Relaxed structures from a DFT study of As substituting for Si at the (110) twin boundary in MnP-type NiSi

They can include metastable forms and reference structures, such as a clean host or a free molecule. Learned potentials proposed many of the starting structures, and made any amorphous part.

A periodic cell (AsNi72Si71), relaxed in r2SCAN with the first 24 atoms held:
144
Lattice="5.5689 6.1081 0 -5.5689 6.1081 0 0 0 25.0817" pbc="T T T"
Ni -0.311 5.533 0.007
Ni -0.311 11.641 0.007
Si -0.963 3.313 0.412
Si -0.963 9.421 0.412
Si -1.763 7.01 0.972
Si 3.806 7.011 0.972
Ni 0.387 1.621 1.335
Ni -2.457 4.832 1.305
Ni 3.112 4.832 1.305
Ni 0.387 7.729 1.335
Si -4.619 5.471 1.932
Si 0.95 5.47 1.932
Si -1.834 2.417 23.15
Si -1.834 8.524 23.15
Ni -2.398 4.675 23.747
Ni 3.171 4.675 23.747
Ni 0.327 1.778 23.777
Ni 0.327 7.886 23.777
Si 1.022 3.957 24.109
Si 1.022 10.065 24.109
Si -3.747 6.367 24.67
Si 1.822 6.367 24.67
Ni -3.096 8.587 25.075
Ni 2.473 8.587 25.075
Si 1.889 3.083 2.236
Si 1.891 9.19 2.237
Ni -0.348 3.762 2.731
Ni -0.344 9.868 2.73
Ni -3.113 6.901 2.862
Ni 2.457 6.9 2.865
Si -0.903 1.536 3.271
Si -0.905 7.641 3.269
Si -1.853 5.168 3.633
Si 3.724 5.168 3.624
Ni -2.44 2.944 4.195
Ni -5.222 5.924 4.162
Ni 0.342 5.922 4.165
Ni -2.441 9.051 4.191
Si 0.942 3.664 4.645
Si 0.945 9.777 4.647
Si -3.709 7.344 5.088
Si 1.856 7.346 5.089
Ni -0.341 1.969 5.53
Ni -0.343 8.078 5.522
Ni -3.121 5.088 5.579
Ni 2.45 5.088 5.557
Si -0.923 5.807 6.078
Si 4.648 5.804 6.07
Si -1.872 3.36 6.458
Si -1.862 9.475 6.452
Ni 0.337 10.19 6.949
Ni 0.331 4.078 6.952
Ni -2.445 7.202 7.006
Ni 3.123 7.196 7.006
Si 0.926 1.821 7.44
Si 0.916 7.925 7.435
Si 1.864 5.479 7.839
Si -3.727 5.497 7.883
Ni -0.352 6.208 8.332
Ni 5.228 6.224 8.339
Ni 2.44 3.244 8.365
Ni 2.427 9.341 8.374
Si -0.96 3.975 8.882
Si -0.931 10.11 8.89
Si -1.895 7.627 9.271
Si 3.706 7.634 9.263
Ni 0.334 2.266 9.664
Ni 0.309 8.401 9.658
Ni -2.446 5.396 9.801
Ni 3.147 5.39 9.794
Si -4.678 6.081 10.305
As 0.908 6.095 10.331
Si 1.87 3.639 10.601
Si 1.829 9.81 10.614
Ni -0.336 4.294 11.23
Ni -3.169 7.525 11.223
Ni 2.444 7.572 11.214
Ni -0.327 10.442 11.249
Si -1 2.152 11.569
Si -1.029 8.27 11.579
Si -1.821 5.838 12.139
Si 3.761 5.862 12.152
Ni -2.476 3.632 12.54
Ni 3.087 3.646 12.537
Ni 0.318 0.582 12.563
Ni 0.296 6.705 12.606
Si 0.96 2.81 12.97
Si 0.959 8.925 12.966
Si -3.8 5.214 13.528
Si 1.77 5.221 13.551
Ni -0.382 4.503 13.891
Ni -3.114 7.396 13.863
Ni 2.457 7.399 13.863
Ni -0.387 10.613 13.891
Si -0.96 6.756 14.498
Si 4.618 6.763 14.485
Si -1.885 3.038 14.788
Si -1.892 9.15 14.787
Ni 0.35 2.36 15.287
Ni 0.344 8.468 15.286
Ni -2.458 5.324 15.422
Ni 3.118 5.329 15.426
Si 0.906 4.584 15.833
Si 0.905 10.693 15.828
Si -3.719 7.058 16.19
Si 1.848 7.059 16.191
Ni -0.347 6.303 16.721
Ni 5.223 6.304 16.717
Ni 2.441 9.282 16.748
Ni 2.442 3.174 16.752
Si -0.943 2.453 17.203
Si -0.943 8.56 17.203
Si -1.859 4.88 17.645
Si 3.713 4.881 17.646
Ni 0.341 4.151 18.087
Ni -2.448 7.14 18.133
Ni 3.122 7.14 18.133
Ni 0.342 10.259 18.084
Si -4.645 6.422 18.624
Si 0.925 6.423 18.625
Si 1.86 2.752 19.015
Si 1.86 8.86 19.013
Ni -0.337 2.034 19.505
Ni -0.337 8.142 19.505
Ni -3.127 5.023 19.555
Ni 2.443 5.023 19.556
Si -0.929 4.292 19.997
Si -0.927 10.4 19.997
Si -1.842 6.723 20.434
Si 3.727 6.722 20.434
Ni -2.44 2.87 20.92
Ni -5.225 5.999 20.888
Ni 0.344 5.999 20.888
Ni -2.439 8.979 20.921
Si 0.933 2.116 21.449
Si 0.933 8.224 21.449
Si -3.691 4.59 21.811
Si 1.878 4.59 21.812
Ni -0.329 3.848 22.221
Ni -0.329 9.956 22.221
Ni -3.132 6.816 22.35
Ni 2.437 6.817 22.351
Si -0.896 6.138 22.846
Si 4.673 6.138 22.846

A periodic cell (AsNi72Si71), relaxed in r2SCAN with the first 24 atoms held:
144
Lattice="5.5689 6.1081 0 -5.5689 6.1081 0 0 0 25.0817" pbc="T T T"
Ni -0.311 5.533 0.007
Ni -0.311 11.641 0.007
Si -0.963 3.313 0.412
Si -0.963 9.421 0.412
Si -1.763 7.01 0.972
Si 3.806 7.011 0.972
Ni 0.387 1.621 1.335
Ni -2.457 4.832 1.305
Ni 3.112 4.832 1.305
Ni 0.387 7.729 1.335
Si -4.619 5.471 1.932
Si 0.95 5.47 1.932
Si -1.834 2.417 23.15
Si -1.834 8.524 23.15
Ni -2.398 4.675 23.747
Ni 3.171 4.675 23.747
Ni 0.327 1.778 23.777
Ni 0.327 7.886 23.777
Si 1.022 3.957 24.109
Si 1.022 10.065 24.109
Si -3.747 6.367 24.67
Si 1.822 6.367 24.67
Ni -3.096 8.587 25.075
Ni 2.473 8.587 25.075
Si 1.889 3.084 2.236
Si 1.888 9.192 2.236
Ni -0.348 3.763 2.731
Ni -0.347 9.872 2.73
Ni -3.114 6.904 2.861
Ni 2.455 6.904 2.861
Si -0.907 1.538 3.267
Si -0.907 7.647 3.268
Si -1.85 5.173 3.63
Si 3.719 5.173 3.629
Ni -2.442 2.948 4.192
Ni -5.224 5.927 4.158
Ni 0.344 5.928 4.158
Ni -2.441 9.057 4.193
Si 0.943 3.674 4.645
Si 0.943 9.782 4.646
Si -3.713 7.35 5.083
Si 1.854 7.351 5.083
Ni -0.342 1.977 5.521
Ni -0.342 8.082 5.524
Ni -3.122 5.096 5.57
Ni 2.448 5.095 5.569
Si -0.922 5.811 6.067
Si 4.646 5.814 6.067
Si -1.856 9.484 6.448
Si -1.864 3.376 6.452
Ni 0.339 4.093 6.948
Ni 0.338 10.201 6.946
Ni -2.442 7.207 6.997
Ni 3.127 7.216 6.989
Si 0.928 1.833 7.425
Si 0.925 7.94 7.435
Si -3.729 5.514 7.875
Si 1.849 5.52 7.867
Ni 2.455 3.255 8.34
Ni -0.337 6.225 8.337
Ni 5.227 6.24 8.331
Ni 2.43 9.367 8.364
Si -0.965 4.003 8.866
Si -0.922 10.13 8.89
Si -1.862 7.639 9.256
Si 3.675 7.645 9.26
Ni 0.291 2.262 9.643
Ni 0.335 8.401 9.659
Ni -2.444 5.418 9.791
Ni 3.148 5.446 9.785
Si -4.677 6.086 10.297
Si 0.879 6.152 10.296
As 1.819 3.694 10.609
Si 1.842 9.81 10.613
Ni -0.373 4.384 11.19
Ni -3.141 7.511 11.211
Ni 2.416 7.549 11.217
Ni -0.323 10.453 11.241
Si -0.997 2.175 11.576
Si -0.997 8.268 11.569
Si -1.822 5.856 12.141
Si 3.76 5.861 12.148
Ni 0.325 0.579 12.55
Ni -2.471 3.629 12.536
Ni 3.088 3.608 12.568
Ni 0.319 6.683 12.558
Si 0.97 8.906 12.969
Si 0.946 2.762 13.084
Si -3.802 5.2 13.521
Si 1.769 5.207 13.534
Ni -0.383 4.487 13.886
Ni -3.098 7.37 13.868
Ni 2.464 7.387 13.865
Ni -0.383 10.606 13.887
Si -0.937 6.744 14.487
Si 4.628 6.754 14.486
Si -1.889 3.029 14.792
Si -1.883 9.138 14.789
Ni 0.345 2.347 15.333
Ni 0.349 8.459 15.287
Ni -2.452 5.317 15.414
Ni 3.119 5.321 15.421
Si 0.911 4.582 15.831
Si 0.906 10.688 15.824
Si -3.71 7.043 16.202
Si 1.854 7.052 16.191
Ni -0.343 6.297 16.719
Ni 5.226 6.296 16.722
Ni 2.445 3.167 16.752
Ni 2.437 9.278 16.75
Si -0.955 2.447 17.223
Si -0.939 8.554 17.206
Si -1.86 4.88 17.642
Si 3.712 4.877 17.644
Ni 0.341 4.145 18.084
Ni -2.444 7.138 18.141
Ni 3.118 7.134 18.141
Ni 0.341 10.257 18.084
Si -4.644 6.419 18.63
Si 0.921 6.418 18.627
Si 1.86 2.748 19.017
Si 1.858 8.858 19.015
Ni -0.338 2.031 19.512
Ni -0.338 8.14 19.508
Ni -3.125 5.02 19.556
Ni 2.443 5.019 19.555
Si -0.927 4.289 19.996
Si -0.927 10.397 19.997
Si -1.841 6.719 20.438
Si 3.727 6.717 20.438
Ni -2.44 2.867 20.921
Ni -5.225 5.996 20.89
Ni 0.344 5.996 20.889
Ni -2.439 8.976 20.922
Si 0.935 2.114 21.452
Si 0.933 8.222 21.45
Si -3.69 4.587 21.812
Si 1.879 4.588 21.812
Ni -0.329 3.846 22.22
Ni -0.329 9.954 22.221
Ni -3.132 6.815 22.352
Ni 2.437 6.816 22.353
Si -0.895 6.136 22.846
Si 4.674 6.137 22.847

A periodic cell (AsNi72Si71), relaxed in r2SCAN with the first 24 atoms held:
144
Lattice="5.5689 6.1081 0 -5.5689 6.1081 0 0 0 25.0817" pbc="T T T"
Ni -0.311 5.533 0.007
Ni -0.311 11.641 0.007
Si -0.963 3.313 0.412
Si -0.963 9.421 0.412
Si -1.763 7.01 0.972
Si 3.806 7.011 0.972
Ni 0.387 1.621 1.335
Ni -2.457 4.832 1.305
Ni 3.112 4.832 1.305
Ni 0.387 7.729 1.335
Si -4.619 5.471 1.932
Si 0.95 5.47 1.932
Si -1.834 2.417 23.15
Si -1.834 8.524 23.15
Ni -2.398 4.675 23.747
Ni 3.171 4.675 23.747
Ni 0.327 1.778 23.777
Ni 0.327 7.886 23.777
Si 1.022 3.957 24.109
Si 1.022 10.065 24.109
Si -3.747 6.367 24.67
Si 1.822 6.367 24.67
Ni -3.096 8.587 25.075
Ni 2.473 8.587 25.075
Si 1.888 3.084 2.239
Si 1.888 9.192 2.238
Ni -0.347 3.763 2.732
Ni -0.346 9.871 2.732
Ni -3.114 6.903 2.86
Ni 2.456 6.903 2.862
Si -0.906 1.538 3.27
Si -0.905 7.647 3.273
Si -1.852 5.171 3.633
Si 3.719 5.171 3.63
Ni -2.441 2.947 4.195
Ni -5.225 5.924 4.16
Ni 0.345 5.929 4.159
Ni -2.442 9.054 4.197
Si 0.941 3.673 4.651
Si 0.939 9.775 4.652
Si -3.72 7.347 5.077
Si 1.859 7.349 5.088
Ni -0.343 1.971 5.53
Ni -0.342 8.076 5.539
Ni -3.123 5.085 5.578
Ni 2.448 5.095 5.571
Si -0.921 5.801 6.062
Si 4.647 5.803 6.069
Si -1.861 3.37 6.461
Si -1.867 9.486 6.46
Ni 0.339 4.088 6.955
Ni -2.457 7.205 6.965
Ni 3.133 7.205 7.001
Ni 0.332 10.185 6.958
Si 0.916 1.837 7.445
Si 0.948 7.932 7.442
Si -3.738 5.496 7.879
Si 1.871 5.491 7.882
Ni -0.301 6.202 8.331
Ni 5.223 6.238 8.335
Ni 2.434 3.26 8.382
Ni 2.443 9.357 8.375
Si -0.932 3.986 8.902
Si -0.896 10.152 8.913
As -1.87 7.607 9.273
Si 3.685 7.632 9.272
Ni 0.323 2.266 9.684
Ni 0.348 8.382 9.686
Ni -2.457 5.369 9.824
Ni 3.135 5.396 9.822
Si -4.692 6.083 10.307
Si 0.915 6.077 10.308
Si 1.807 3.709 10.63
Si 1.828 9.795 10.627
Ni -0.345 4.343 11.237
Ni -3.189 7.547 11.236
Ni 2.403 7.544 11.213
Ni -0.337 10.443 11.24
Si -1.019 2.157 11.575
Si -1.009 8.28 11.626
Si 3.744 5.858 12.149
Si -1.831 5.849 12.159
Ni -2.477 3.627 12.545
Ni 3.088 3.635 12.539
Ni 0.31 6.681 12.547
Ni 0.309 0.574 12.557
Si 0.961 2.79 12.971
Si 0.976 8.898 12.987
Si -3.813 5.201 13.531
Si 1.757 5.203 13.524
Ni -0.389 4.487 13.884
Ni -3.105 7.376 13.852
Ni 2.464 7.373 13.854
Ni -0.388 10.591 13.887
Si -0.943 6.744 14.485
Si 4.624 6.742 14.485
Si -1.887 3.02 14.79
Si -1.89 9.129 14.789
Ni 0.35 2.344 15.286
Ni 0.35 8.453 15.294
Ni -2.454 5.313 15.414
Ni 3.114 5.312 15.411
Si 0.906 4.572 15.823
Si 0.907 10.68 15.826
Si -3.715 7.045 16.186
Si 1.856 7.044 16.189
Ni 2.441 3.163 16.748
Ni -0.343 6.292 16.714
Ni 5.225 6.292 16.715
Ni 2.443 9.271 16.749
Si -0.941 2.442 17.203
Si -0.943 8.55 17.206
Si -1.857 4.873 17.64
Si 3.71 4.873 17.639
Ni 0.342 4.143 18.081
Ni -2.448 7.131 18.132
Ni 3.123 7.132 18.134
Ni 0.342 10.251 18.082
Si -4.645 6.415 18.623
Si 0.924 6.416 18.622
Si 1.861 2.745 19.013
Si 1.862 8.853 19.013
Ni -0.336 2.028 19.504
Ni -0.336 8.137 19.505
Ni -3.125 5.017 19.553
Ni 2.444 5.017 19.552
Si -0.926 4.287 19.994
Si -0.926 10.395 19.994
Si -1.842 6.718 20.433
Si 3.727 6.718 20.434
Ni -2.439 2.867 20.92
Ni -5.225 5.995 20.887
Ni 0.344 5.996 20.886
Ni -2.439 8.975 20.92
Si 0.933 2.114 21.448
Si 0.934 8.222 21.449
Si -3.689 4.587 21.811
Si 1.88 4.588 21.811
Ni -0.328 3.846 22.22
Ni -0.329 9.954 22.22
Ni -3.131 6.815 22.35
Ni 2.438 6.815 22.35
Si -0.895 6.136 22.845
Si 4.674 6.137 22.845

A periodic cell (AsNi72Si71), relaxed in r2SCAN with the first 24 atoms held:
144
Lattice="5.5689 6.1081 0 -5.5689 6.1081 0 0 0 25.0817" pbc="T T T"
Ni -0.311 5.533 0.007
Ni -0.311 11.641 0.007
Si -0.963 3.313 0.412
Si -0.963 9.421 0.412
Si -1.763 7.01 0.972
Si 3.806 7.011 0.972
Ni 0.387 1.621 1.335
Ni -2.457 4.832 1.305
Ni 3.112 4.832 1.305
Ni 0.387 7.729 1.335
Si -4.619 5.471 1.932
Si 0.95 5.47 1.932
Si -1.834 2.417 23.15
Si -1.834 8.524 23.15
Ni -2.398 4.675 23.747
Ni 3.171 4.675 23.747
Ni 0.327 1.778 23.777
Ni 0.327 7.886 23.777
Si 1.022 3.957 24.109
Si 1.022 10.065 24.109
Si -3.747 6.367 24.67
Si 1.822 6.367 24.67
Ni -3.096 8.587 25.075
Ni 2.473 8.587 25.075
Si 1.888 3.085 2.239
Si 1.888 9.194 2.237
Ni -0.347 3.765 2.733
Ni -0.348 9.875 2.732
Ni -3.115 6.906 2.86
Ni 2.455 6.906 2.859
Si -0.907 1.541 3.27
Si -0.908 7.65 3.269
Si -1.849 5.177 3.63
Si 3.718 5.176 3.63
Ni -2.439 2.953 4.194
Ni -5.225 5.931 4.16
Ni 0.346 5.934 4.158
Ni -2.441 9.061 4.197
Si 0.943 3.68 4.65
Si 0.947 9.785 4.644
Si -3.719 7.356 5.079
Si 1.857 7.357 5.083
Ni -0.342 1.983 5.53
Ni -0.34 8.091 5.526
Ni -3.119 5.101 5.571
Ni 2.448 5.102 5.572
Si -0.921 5.817 6.064
Si 4.643 5.822 6.066
Si -1.86 3.384 6.458
Si -1.86 9.494 6.46
Ni 0.343 10.217 6.938
Ni 0.34 4.105 6.955
Ni -2.44 7.223 6.976
Ni 3.128 7.222 6.995
Si 0.934 1.85 7.438
Si 0.936 7.955 7.431
Si -3.72 5.527 7.873
Si 1.852 5.52 7.877
Ni -0.336 6.242 8.328
Ni 5.228 6.255 8.328
Ni 2.448 3.262 8.384
Ni 2.443 9.383 8.368
Si -0.939 4.024 8.891
Si -0.93 10.142 8.87
Si -1.884 7.635 9.223
Si 3.691 7.66 9.257
Ni 0.353 8.408 9.624
Ni 0.328 2.3 9.663
Ni -2.433 5.435 9.803
Ni 3.134 5.431 9.798
Si -4.663 6.126 10.278
Si 0.913 6.108 10.285
Si 1.814 3.735 10.614
Si 1.836 9.833 10.617
Ni -0.339 4.375 11.222
Ni -3.187 7.568 11.183
Ni 2.4 7.579 11.198
Ni -0.324 10.544 11.193
Si -1.005 2.181 11.557
As -0.974 8.326 11.556
Si -1.864 5.837 12.146
Si 3.73 5.9 12.131
Ni 0.303 0.577 12.549
Ni -2.463 3.633 12.543
Ni 3.087 3.671 12.544
Ni 0.319 6.673 12.561
Si 0.968 2.78 12.967
Si 1.024 8.912 13.027
Si -3.822 5.199 13.534
Si 1.75 5.201 13.529
Ni -0.383 4.472 13.88
Ni -3.121 7.362 13.855
Ni 2.468 7.359 13.854
Ni -0.386 10.587 13.898
Si -0.967 6.719 14.482
Si 4.626 6.734 14.482
Si -1.885 3.01 14.79
Si -1.898 9.115 14.786
Ni 0.352 2.332 15.289
Ni 0.341 8.43 15.277
Ni -2.459 5.288 15.423
Ni 3.112 5.299 15.408
Si 0.903 4.561 15.824
Si 0.904 10.661 15.832
Si -3.714 7.03 16.188
Si 1.85 7.03 16.189
Ni 2.44 3.153 16.748
Ni -0.348 6.281 16.715
Ni 5.223 6.277 16.712
Ni 2.441 9.256 16.749
Si -0.94 2.428 17.202
Si -0.944 8.54 17.199
Si -1.862 4.862 17.644
Si 3.708 4.863 17.639
Ni 0.338 4.133 18.081
Ni -2.449 7.123 18.134
Ni 3.12 7.123 18.131
Ni 0.339 10.241 18.085
Si -4.648 6.406 18.622
Si 0.921 6.406 18.622
Si 1.86 2.737 19.013
Si 1.86 8.845 19.014
Ni -0.338 2.021 19.503
Ni -0.338 8.128 19.501
Ni -3.127 5.01 19.555
Ni 2.442 5.01 19.552
Si -0.927 4.28 19.995
Si -0.927 10.389 19.996
Si -1.844 6.712 20.434
Si 3.725 6.712 20.433
Ni -2.44 2.861 20.92
Ni -5.226 5.991 20.887
Ni 0.343 5.991 20.886
Ni -2.44 8.97 20.919
Si 0.931 2.11 21.448
Si 0.93 8.217 21.448
Si -3.69 4.584 21.811
Si 1.88 4.585 21.81
Ni -0.328 3.844 22.22
Ni -0.329 9.952 22.221
Ni -3.132 6.813 22.351
Ni 2.437 6.814 22.351
Si -0.895 6.136 22.845
Si 4.674 6.136 22.845

A periodic cell (AsNi72Si71), relaxed in r2SCAN with the first 24 atoms held:
144
Lattice="5.5689 6.1081 0 -5.5689 6.1081 0 0 0 25.0817" pbc="T T T"
Ni -0.311 5.533 0.007
Ni -0.311 11.641 0.007
Si -0.963 3.313 0.412
Si -0.963 9.421 0.412
Si -1.763 7.01 0.972
Si 3.806 7.011 0.972
Ni 0.387 1.621 1.335
Ni -2.457 4.832 1.305
Ni 3.112 4.832 1.305
Ni 0.387 7.729 1.335
Si -4.619 5.471 1.932
Si 0.95 5.47 1.932
Si -1.834 2.417 23.15
Si -1.834 8.524 23.15
Ni -2.398 4.675 23.747
Ni 3.171 4.675 23.747
Ni 0.327 1.778 23.777
Ni 0.327 7.886 23.777
Si 1.022 3.957 24.109
Si 1.022 10.065 24.109
Si -3.747 6.367 24.67
Si 1.822 6.367 24.67
Ni -3.096 8.587 25.075
Ni 2.473 8.587 25.075
Si 1.889 3.083 2.235
Si 1.89 9.192 2.236
Ni -0.347 3.763 2.73
Ni -0.346 9.871 2.729
Ni -3.112 6.902 2.861
Ni 2.456 6.903 2.859
Si -0.905 1.537 3.269
Si -0.905 7.644 3.268
Si -1.85 5.171 3.631
Si 3.72 5.172 3.628
Ni -2.439 2.946 4.193
Ni -5.223 5.927 4.159
Ni 0.346 5.926 4.158
Ni -2.438 9.055 4.191
Si 0.946 3.67 4.642
Si 0.947 9.78 4.643
Si -3.711 7.349 5.084
Si 1.857 7.349 5.082
Ni -0.338 1.973 5.524
Ni -0.339 8.084 5.521
Ni -3.12 5.093 5.574
Ni 2.449 5.093 5.568
Si -0.924 5.814 6.065
Si 4.647 5.81 6.065
Si -1.857 3.374 6.453
Si -1.857 9.482 6.451
Ni 0.337 4.09 6.937
Ni 0.344 10.201 6.939
Ni -2.44 7.213 6.993
Ni 3.13 7.211 6.99
Si 0.93 1.835 7.438
Si 0.929 7.946 7.435
Si 1.828 5.516 7.848
Si -3.721 5.513 7.874
Ni -0.344 6.236 8.329
Ni 5.235 6.232 8.328
Ni 2.445 3.252 8.361
Ni 2.447 9.366 8.36
Si -0.92 4.012 8.892
Si -0.926 10.114 8.875
Si 3.709 7.661 9.244
Si -1.873 7.65 9.254
Ni 0.341 2.278 9.668
Ni 3.12 5.428 9.717
Ni 0.333 8.389 9.658
Ni -2.425 5.421 9.789
Si -4.649 6.091 10.286
Si 0.897 6.108 10.286
Si 1.843 3.71 10.601
Si 1.863 9.812 10.596
Ni -0.319 4.373 11.223
Ni -3.157 7.551 11.189
Ni 2.392 7.599 11.169
Ni -0.277 10.409 11.226
Si -0.992 2.216 11.554
Si -1.005 8.248 11.56
As 3.731 5.81 12.033
Si -1.822 5.862 12.133
Ni -2.472 3.639 12.539
Ni 0.321 0.603 12.555
Ni 3.077 3.57 12.558
Ni 0.326 6.682 12.555
Si 0.952 2.802 12.983
Si 0.966 8.913 12.971
Si -3.804 5.217 13.521
Si 1.762 5.204 13.55
Ni -0.393 4.495 13.894
Ni -3.109 7.389 13.859
Ni 2.415 7.419 13.926
Ni -0.368 10.594 13.915
Si -0.945 6.754 14.48
Si 4.612 6.754 14.497
Si -1.892 3.037 14.792
Si -1.895 9.145 14.8
Ni 0.343 2.354 15.298
Ni 0.335 8.464 15.305
Ni -2.455 5.33 15.417
Ni 3.107 5.323 15.423
Si 0.895 4.577 15.839
Si 0.911 10.696 15.833
Si -3.719 7.057 16.192
Si 1.842 7.055 16.209
Ni -0.35 6.303 16.72
Ni 5.223 6.304 16.729
Ni 2.437 3.174 16.757
Ni 2.436 9.28 16.752
Si -0.949 2.451 17.209
Si -0.949 8.559 17.213
Si -1.861 4.88 17.642
Si 3.71 4.882 17.645
Ni 0.337 4.148 18.091
Ni -2.451 7.138 18.138
Ni 3.119 7.14 18.144
Ni 0.338 10.257 18.088
Si -4.645 6.419 18.63
Si 0.92 6.42 18.629
Si 1.856 2.749 19.019
Si 1.855 8.858 19.017
Ni -0.34 2.03 19.509
Ni -0.341 8.14 19.512
Ni -3.128 5.019 19.556
Ni 2.441 5.02 19.557
Si -0.931 4.289 19.999
Si -0.93 10.398 19.998
Si -1.845 6.719 20.436
Si 3.726 6.718 20.44
Ni -2.442 2.867 20.921
Ni -5.227 5.997 20.89
Ni 0.342 5.997 20.889
Ni -2.441 8.977 20.923
Si 0.932 2.115 21.451
Si 0.932 8.222 21.453
Si -3.691 4.588 21.812
Si 1.877 4.589 21.813
Ni -0.33 3.847 22.221
Ni -0.33 9.955 22.222
Ni -3.133 6.816 22.352
Ni 2.436 6.816 22.354
Si -0.896 6.137 22.846
Si 4.673 6.137 22.847

A slab (AsNi72Si71), relaxed in r2SCAN with the first 24 atoms held:
144
Lattice="5.5689 6.1081 0 -5.5689 6.1081 0 0 0 37.12" pbc="T T F"
Si -1.821 2.359 17.306
Si -1.821 8.467 17.306
Ni 0.339 1.717 17.931
Ni -2.386 4.613 17.909
Ni 3.183 4.613 17.909
Ni 0.339 7.825 17.931
Si 1.032 3.9 18.268
Si 1.032 10.008 18.268
Si -3.737 6.305 18.835
Si 1.832 6.305 18.835
Ni -0.304 5.476 19.248
Ni -3.089 8.527 19.225
Ni 2.48 8.527 19.225
Ni -0.304 11.584 19.248
Si -0.96 3.261 19.644
Si -0.96 9.369 19.644
Si -1.754 6.962 20.218
Si 3.815 6.962 20.218
Ni -2.452 4.786 20.535
Ni 3.117 4.786 20.535
Ni 0.395 1.574 20.56
Ni 0.395 7.682 20.56
Si -4.607 5.432 21.175
Si 0.962 5.431 21.175
Si -1.678 5.712 6.49
Si 3.891 5.713 6.491
Ni 0.267 0.663 6.888
Ni -2.466 3.625 6.942
Ni 3.103 3.625 6.942
Ni 0.267 6.771 6.888
Si 0.972 2.781 7.088
Si 0.972 8.889 7.088
Si -3.854 5.216 7.542
Si 1.714 5.216 7.542
Ni -3.097 7.353 8.02
Ni 2.472 7.353 8.02
Ni -0.347 4.446 8.071
Ni -0.347 10.554 8.071
Si -0.966 6.737 8.691
Si 4.603 6.737 8.691
Si -1.859 2.966 8.977
Si -1.859 9.074 8.977
Ni 0.361 2.298 9.463
Ni -2.452 5.241 9.475
Ni 3.117 5.241 9.475
Ni 0.361 8.406 9.463
Si 0.935 4.533 9.973
Si 0.935 10.641 9.973
Si -3.68 6.991 10.335
Si 1.889 6.99 10.335
Ni 2.45 3.127 10.918
Ni -0.332 6.238 10.872
Ni 5.237 6.239 10.872
Ni 2.45 9.235 10.917
Si -0.926 2.392 11.378
Si -0.926 8.5 11.378
Si -1.857 4.842 11.763
Si 3.712 4.842 11.763
Ni 0.348 10.21 12.25
Ni 0.348 4.102 12.25
Ni -2.438 7.092 12.316
Ni 3.131 7.092 12.316
Si -4.627 6.368 12.77
Si 0.942 6.368 12.77
Si 1.857 2.695 13.176
Si 1.857 8.804 13.176
Ni -0.329 1.972 13.664
Ni -3.115 4.957 13.698
Ni 2.454 4.956 13.698
Ni -0.328 8.081 13.664
Si -0.923 4.231 14.15
Si -0.923 10.339 14.15
Si -1.835 6.656 14.596
Si 3.734 6.656 14.596
Ni -5.215 5.935 15.037
Ni 0.354 5.935 15.036
Ni -2.43 2.81 15.074
Ni -2.43 8.918 15.074
Si 0.942 2.055 15.607
Si 0.942 8.163 15.608
Si -3.677 4.532 15.966
Si 1.892 4.532 15.966
Ni -0.319 3.791 16.379
Ni -0.319 9.899 16.379
Ni -3.121 6.758 16.512
Ni 2.448 6.759 16.513
Si -0.886 6.076 16.999
Si 4.683 6.076 17
Si 1.893 3.036 21.461
Si 1.899 9.142 21.47
Ni -0.345 3.726 21.955
Ni -0.339 9.831 21.953
Ni -3.105 6.859 22.108
Ni 2.464 6.86 22.116
Si -0.892 1.495 22.509
Si -0.886 7.6 22.508
Si -1.841 5.13 22.866
Si 3.731 5.128 22.865
Ni -2.434 2.902 23.437
Ni -5.219 5.88 23.414
Ni 0.356 5.883 23.413
Ni -2.432 9.011 23.413
Si 0.955 3.622 23.854
Si 0.96 9.733 23.861
Si -3.717 7.319 24.334
Si 1.86 7.312 24.354
Ni -0.336 1.935 24.758
Ni -3.114 5.064 24.794
Ni 2.455 5.059 24.794
Ni -0.323 8.04 24.761
Si -0.938 5.8 25.318
Si 4.642 5.81 25.338
Si -1.841 9.451 25.645
Si -1.862 3.342 25.7
Ni 0.338 4.079 26.099
Ni 0.366 10.205 26.108
Ni -2.439 7.202 26.222
Ni 3.131 7.201 26.26
Si 0.918 1.817 26.707
Si 0.896 7.955 26.75
Si -3.691 5.484 27.116
Si 1.791 5.514 27.05
Ni 2.435 3.276 27.527
Ni -0.352 6.218 27.618
Ni 5.286 6.19 27.621
Ni 2.457 9.348 27.622
Si -0.929 3.982 28.024
Si -0.977 10.074 27.972
Si -1.875 7.65 28.509
Si 3.841 7.667 28.54
Ni 3.137 5.507 28.805
Ni 0.395 2.34 28.896
Ni 0.234 8.423 28.934
Ni -2.419 5.402 28.985
Si 1.059 6.265 29.498
Si -4.523 6.266 29.566
Si 1.928 3.867 29.837
Si 1.659 9.995 29.87
Ni -0.178 4.583 30.046
Ni -0.402 10.76 30.01
Ni 2.349 7.904 30.102
Ni -3.147 7.822 30.253
Si -1.622 3.139 30.629
As -1.521 9.144 31.086
